Relaxed surfaces of Sr3Ca5Mn8O24 (Pmc21)

Miller indices refer to the conventional cell with roughly a = 30.0 Å, b = 5.3 Å, c = 5.3 Å. A slab's termination, or an adsorbate's site, needn't be the most stable one. Unless it was free, the lattice is the bulk crystal's, which may come from another functional.

A (100) slab (10 Ca, 16 Mn, 48 O and 6 Sr atoms), relaxed in r2SCAN with the first 52 atoms held:
80
Lattice="5.2935 0 0 0 5.2989 0 0 0 43.5211" pbc="T T F"
O 0.141 1.196 13.297
O 5.153 3.846 13.297
Mn 3.99 0.023 13.453
Mn 1.304 2.673 13.453
O 2.791 1.48 13.638
O 2.502 4.129 13.638
Ca 1.345 0.168 15.269
O 1 2.607 15.3
Ca 3.949 2.817 15.269
O 4.293 5.257 15.3
O 2.841 1.522 16.881
O 2.453 4.171 16.881
Mn 3.962 0.002 17.146
Mn 1.331 2.651 17.146
O 0.194 1.14 17.394
O 5.1 3.789 17.394
O 3.604 0.065 18.988
Ca 4.005 2.462 18.982
O 1.689 2.715 18.988
Ca 1.288 5.111 18.982
O 0.189 1.144 20.564
O 5.105 3.793 20.564
Mn 3.97 0.005 20.833
Mn 1.323 2.654 20.833
O 2.835 1.514 21.1
O 2.458 4.164 21.1
Ca 1.357 0.197 22.677
O 0.955 2.593 22.677
Ca 3.937 2.847 22.677
O 4.339 5.242 22.677
O 2.835 1.514 24.254
O 2.458 4.164 24.254
Mn 3.97 0.005 24.521
Mn 1.323 2.654 24.521
O 0.189 1.144 24.791
O 5.105 3.793 24.791
O 3.604 0.065 26.366
Ca 4.005 2.462 26.373
O 1.689 2.715 26.366
Ca 1.288 5.111 26.373
O 0.194 1.14 27.96
O 5.1 3.789 27.96
Mn 3.962 0.002 28.209
Mn 1.331 2.651 28.209
O 2.841 1.522 28.473
O 2.453 4.171 28.473
Ca 1.345 0.168 30.086
O 1 2.607 30.054
Ca 3.949 2.817 30.086
O 4.293 5.257 30.054
O 2.791 1.48 31.716
O 2.502 4.129 31.716
O 1.286 2.64 7.668
O 4.008 5.289 7.668
Sr 3.979 2.638 7.827
Sr 1.314 5.287 7.827
O 2.633 1.302 9.526
O 2.66 3.952 9.526
O 5.284 1.325 9.625
Mn 1.33 2.639 9.562
O 0.01 3.974 9.625
Mn 3.963 5.289 9.562
O 3.846 0.003 11.535
Sr 3.974 2.617 11.527
O 1.448 2.653 11.535
Sr 1.319 5.267 11.527
Mn 3.994 0.029 31.882
Mn 1.3 2.678 31.882
O 0.151 1.181 32.061
O 5.142 3.831 32.06
O 1.478 2.631 33.819
O 3.816 5.281 33.82
Sr 3.985 2.624 33.948
Sr 1.31 5.274 33.948
Mn 3.95 0.011 35.625
Mn 1.346 2.66 35.625
O 5.279 1.294 35.676
O 0.017 3.943 35.676
O 2.632 1.267 35.818
O 2.663 3.916 35.818

A (100) slab (10 Ca, 16 Mn, 48 O and 6 Sr atoms), relaxed in r2SCAN with the first 50 atoms held:
80
Lattice="5.2935 0 0 0 5.2989 0 0 0 43.5425" pbc="T T F"
O 2.841 1.522 13.082
O 2.453 4.171 13.082
Mn 3.962 0.002 13.346
Mn 1.331 2.651 13.346
O 0.194 1.14 13.594
O 5.1 3.789 13.594
O 3.604 0.065 15.189
Ca 4.005 2.462 15.182
O 1.689 2.715 15.189
Ca 1.288 5.111 15.182
O 0.189 1.144 16.764
O 5.105 3.793 16.764
Mn 3.97 0.005 17.033
Mn 1.323 2.654 17.033
O 2.835 1.514 17.3
O 2.458 4.164 17.3
Ca 1.357 0.197 18.877
O 0.955 2.593 18.877
Ca 3.937 2.847 18.877
O 4.339 5.242 18.877
O 2.835 1.514 20.455
O 2.458 4.164 20.455
Mn 3.97 0.005 20.722
Mn 1.323 2.654 20.722
O 0.189 1.144 20.991
O 5.105 3.793 20.991
O 3.604 0.065 22.566
Ca 4.005 2.462 22.573
O 1.689 2.715 22.566
Ca 1.288 5.111 22.573
O 0.194 1.14 24.16
O 5.1 3.789 24.16
Mn 3.962 0.002 24.409
Mn 1.331 2.651 24.409
O 2.841 1.522 24.673
O 2.453 4.171 24.673
Ca 1.345 0.168 26.286
O 1 2.607 26.255
Ca 3.949 2.817 26.286
O 4.293 5.257 26.255
O 2.791 1.48 27.916
O 2.502 4.129 27.916
Mn 3.99 0.023 28.102
Mn 1.304 2.673 28.102
O 0.141 1.196 28.258
O 5.153 3.846 28.258
O 3.83 0 30.024
O 1.463 2.649 30.024
Sr 3.976 2.62 30.055
Sr 1.317 5.269 30.055
O 3.863 0.016 7.708
O 1.431 2.665 7.709
Sr 3.956 2.611 7.828
Sr 1.337 5.261 7.828
O 0.143 1.203 9.49
O 5.151 3.852 9.49
Mn 3.983 0.02 9.606
Mn 1.31 2.669 9.607
O 2.799 1.498 9.784
O 2.495 4.147 9.784
Ca 1.334 0.172 11.504
O 1.019 2.611 11.503
Ca 3.96 2.821 11.504
O 4.275 5.26 11.503
O 5.259 1.344 31.858
Mn 1.332 2.634 31.904
O 0.035 3.993 31.858
Mn 3.961 5.284 31.904
O 2.606 1.268 32.009
O 2.688 3.918 32.009
O 1.243 2.636 33.844
O 4.055 5.286 33.843
Sr 3.963 2.629 33.945
Sr 1.33 5.278 33.945
Mn 1.309 2.625 35.647
Mn 3.978 5.274 35.647
O 2.653 1.315 35.724
O 2.648 3.966 35.723
O 0.009 1.308 35.804
O 5.292 3.957 35.804
